Relaxed structures: Ni(001) on SnO2-ended BaSnO3(001) (cubic perovskite structure)

The metal film is strained to fit the substrate, and the learned potential PET-MAD placed it. DFT then relaxed the substrate's upper half and the film's two nearest planes, with the rest of the film rigid.

The interface (12 Ba, 68 Ni, 36 O and 12 Sn atoms), relaxed in r2SCAN+rVV10:
128
Lattice="4.1183 8.2366 0 -8.2366 8.2366 0 0 0 24.5974" pbc="T T F"
O -2.059 2.059 5.5
O -6.177 6.178 5.5
O -2.059 6.178 5.5
O 2.059 6.178 5.5
O -6.177 10.296 5.5
O -2.059 10.296 5.5
Ba 0 0 5.596
Ba -4.118 4.118 5.596
Ba 0 4.118 5.596
Ba -4.118 8.236 5.596
Ba 0 8.236 5.596
Ba -4.118 12.355 5.596
Sn -2.059 2.059 7.537
O 0 2.059 7.537
O -2.059 4.118 7.537
O 2.059 4.118 7.537
Sn -6.178 6.177 7.537
O -4.118 6.177 7.537
Sn -2.059 6.177 7.537
O 0 6.177 7.537
Sn 2.059 6.177 7.537
O -6.177 8.237 7.537
O -2.059 8.237 7.537
O 2.059 8.237 7.537
Sn -6.177 10.296 7.537
O -4.118 10.296 7.537
Sn -2.059 10.296 7.537
O 0 10.296 7.537
O -2.059 12.355 7.537
O -4.118 14.414 7.537
Ba -4.163 8.257 9.503
Ba -0.034 4.096 9.59
O -1.877 6.022 9.609
O 2.025 6.333 9.647
Ba 0.027 8.228 9.594
O -6.316 10.108 9.612
O -1.936 10.482 9.604
Ba 0.029 12.319 9.593
Ba -4.073 12.389 9.56
Ba 4.108 8.231 9.662
O 2.056 10.291 9.672
O -2.205 14.429 9.66
O -2.069 8.203 11.138
O 2.049 4.152 11.154
O -4.15 6.203 11.152
O -4.124 10.308 11.215
Sn -2.179 6.253 11.647
Sn -2.143 10.149 11.631
Sn -6.105 10.434 11.643
Sn 2.106 6.089 11.698
Sn -6.065 6.174 11.719
Sn 2.043 10.291 11.723
O 0.01 2.207 11.802
O -2.231 4.14 11.785
O 2.207 8.193 11.796
O -0.035 10.102 11.794
O -4.018 14.298 11.798
O -0.047 6.175 12.114
O -6.311 8.345 12.125
O -1.968 12.22 12.141
Ni -2.416 4.432 13.746
Ni -7.657 8.351 13.707
Ni -0.366 9.815 13.741
Ni 0.201 2.554 13.751
Ni 0.064 4.96 13.752
Ni -0.289 7.392 13.753
Ni 2.192 7.917 13.777
Ni -5.208 8.835 13.783
Ni -3.185 11.716 13.768
Ni -0.744 12.287 13.756
Ni -3.521 14.171 13.782
Ni -5.08 6.42 14.043
Ni -2.7 6.893 14.032
Ni -2.823 9.291 13.973
Ni -5.597 11.286 13.995
Ni 2.41 5.437 14.088
Ni 1.964 10.294 14.167
Ni -0.743 1.044 15.601
Ni -1.065 3.53 15.608
Ni 1.285 3.999 15.625
Ni -3.726 5.408 15.62
Ni -1.306 5.894 15.585
Ni 1.06 6.463 15.605
Ni -6.471 7.398 15.594
Ni -1.511 8.334 15.615
Ni 0.846 8.825 15.617
Ni -6.645 9.812 15.567
Ni -4.212 10.288 15.591
Ni -1.793 10.77 15.563
Ni 0.547 11.295 15.616
Ni -4.431 12.691 15.633
Ni -2.072 13.197 15.576
Ni -4.724 15.155 15.609
Ni -4.019 7.89 15.655
Ni 0.25 2.539 17.374
Ni -2.414 4.477 17.374
Ni 0.008 4.962 17.374
Ni 2.431 5.446 17.374
Ni -5.079 6.415 17.374
Ni -2.657 6.9 17.374
Ni -0.234 7.384 17.374
Ni 2.188 7.869 17.374
Ni -7.744 8.353 17.374
Ni -5.321 8.838 17.374
Ni -2.899 9.322 17.374
Ni -0.476 9.807 17.374
Ni 1.946 10.291 17.374
Ni -5.564 11.26 17.374
Ni -3.141 11.745 17.374
Ni -0.719 12.229 17.374
Ni -3.384 14.167 17.374
Ni -0.84 1.086 19.107
Ni -1.082 3.508 19.107
Ni 1.341 3.993 19.107
Ni -3.747 5.446 19.107
Ni -1.324 5.931 19.107
Ni 1.098 6.415 19.107
Ni -6.412 7.384 19.107
Ni -3.989 7.869 19.107
Ni -1.567 8.353 19.107
Ni 0.856 8.838 19.107
Ni -6.654 9.807 19.107
Ni -4.231 10.291 19.107
Ni -1.809 10.776 19.107
Ni 0.614 11.26 19.107
Ni -4.474 12.714 19.107
Ni -2.051 13.198 19.107
Ni -4.716 15.136 19.107

The substrate's slab alone (12 Ba, 36 O and 12 Sn atoms), relaxed in r2SCAN+rVV10:
60
Lattice="4.1183 8.2366 0 -8.2366 8.2366 0 0 0 24.5974" pbc="T T F"
O -2.059 2.059 5.5
O -6.177 6.178 5.5
O -2.059 6.178 5.5
O 2.059 6.178 5.5
O -6.177 10.296 5.5
O -2.059 10.296 5.5
Ba 0 0 5.596
Ba -4.118 4.118 5.596
Ba 0 4.118 5.596
Ba -4.118 8.236 5.596
Ba 0 8.236 5.596
Ba -4.118 12.355 5.596
Sn -2.059 2.059 7.537
O 0 2.059 7.537
O -2.059 4.118 7.537
O 2.059 4.118 7.537
Sn -6.178 6.177 7.537
O -4.118 6.177 7.537
Sn -2.059 6.177 7.537
O 0 6.177 7.537
Sn 2.059 6.177 7.537
O -6.177 8.237 7.537
O -2.059 8.237 7.537
O 2.059 8.237 7.537
Sn -6.177 10.296 7.537
O -4.118 10.296 7.537
Sn -2.059 10.296 7.537
O 0 10.296 7.537
O -2.059 12.355 7.537
O -4.118 14.414 7.537
O -2.059 2.059 9.612
O -6.178 6.177 9.612
O -2.059 6.177 9.612
O 2.059 6.177 9.612
O -6.178 10.295 9.612
O -2.06 10.295 9.612
Ba 0 0 9.661
Ba -4.119 4.118 9.661
Ba 0 4.118 9.661
Ba -4.119 8.236 9.661
Ba 0 8.236 9.661
Ba -4.119 12.355 9.661
Sn -2.06 6.177 11.628
Sn 2.058 6.177 11.628
Sn -6.178 10.295 11.628
Sn -2.06 10.295 11.628
Sn 2.058 10.295 11.628
Sn -2.06 14.413 11.628
O -0.001 2.058 11.654
O -2.06 4.117 11.654
O 2.058 4.118 11.654
O -4.119 6.176 11.654
O -0.001 6.176 11.654
O -6.178 8.236 11.654
O -2.06 8.236 11.654
O 2.058 8.236 11.654
O -4.119 10.294 11.654
O -0.001 10.294 11.654
O -2.06 12.354 11.654
O -4.119 14.413 11.654

The strained film alone (68 Ni atoms), relaxed in r2SCAN+rVV10:
68
Lattice="4.1183 8.2366 0 -8.2366 8.2366 0 0 0 24.5974" pbc="T T F"
Ni 0.068 2.383 13.898
Ni -2.597 4.321 13.898
Ni -0.174 4.806 13.898
Ni 2.248 5.29 13.898
Ni -5.261 6.259 13.898
Ni -2.839 6.744 13.898
Ni -0.416 7.228 13.898
Ni 2.006 7.713 13.898
Ni -7.926 8.197 13.898
Ni -5.504 8.682 13.898
Ni -3.081 9.166 13.898
Ni -0.659 9.651 13.898
Ni 1.764 10.135 13.898
Ni -5.746 11.104 13.898
Ni -3.323 11.589 13.898
Ni -0.901 12.073 13.898
Ni -3.566 14.011 13.898
Ni -1.264 3.352 15.587
Ni 1.158 3.837 15.587
Ni -3.929 5.29 15.587
Ni -1.507 5.775 15.587
Ni 0.916 6.259 15.587
Ni 3.338 6.744 15.587
Ni -6.594 7.228 15.587
Ni -4.171 7.713 15.587
Ni -1.749 8.197 15.587
Ni 0.674 8.682 15.587
Ni 3.096 9.166 15.587
Ni -6.836 9.651 15.587
Ni -4.414 10.135 15.587
Ni -1.991 10.62 15.587
Ni 0.431 11.104 15.587
Ni -4.656 12.558 15.587
Ni -2.233 13.042 15.587
Ni 0.067 2.382 17.368
Ni -2.598 4.32 17.368
Ni -0.175 4.804 17.368
Ni 2.247 5.289 17.368
Ni -5.263 6.258 17.368
Ni -2.84 6.742 17.368
Ni -0.418 7.227 17.368
Ni 2.005 7.711 17.368
Ni -7.927 8.196 17.368
Ni -5.505 8.68 17.368
Ni -3.082 9.165 17.368
Ni -0.66 9.649 17.368
Ni 1.763 10.134 17.368
Ni -5.747 11.103 17.368
Ni -3.325 11.588 17.368
Ni -0.902 12.072 17.368
Ni -3.567 14.01 17.368
Ni -1.265 3.351 19.101
Ni 1.157 3.835 19.101
Ni -3.93 5.289 19.101
Ni -1.508 5.773 19.101
Ni 0.915 6.258 19.101
Ni 3.337 6.742 19.101
Ni -6.595 7.227 19.101
Ni -4.172 7.711 19.101
Ni -1.75 8.196 19.101
Ni 0.673 8.68 19.101
Ni 3.095 9.165 19.101
Ni -6.837 9.649 19.101
Ni -4.415 10.134 19.101
Ni -1.992 10.618 19.101
Ni 0.43 11.103 19.101
Ni -4.657 12.556 19.101
Ni -2.234 13.041 19.101
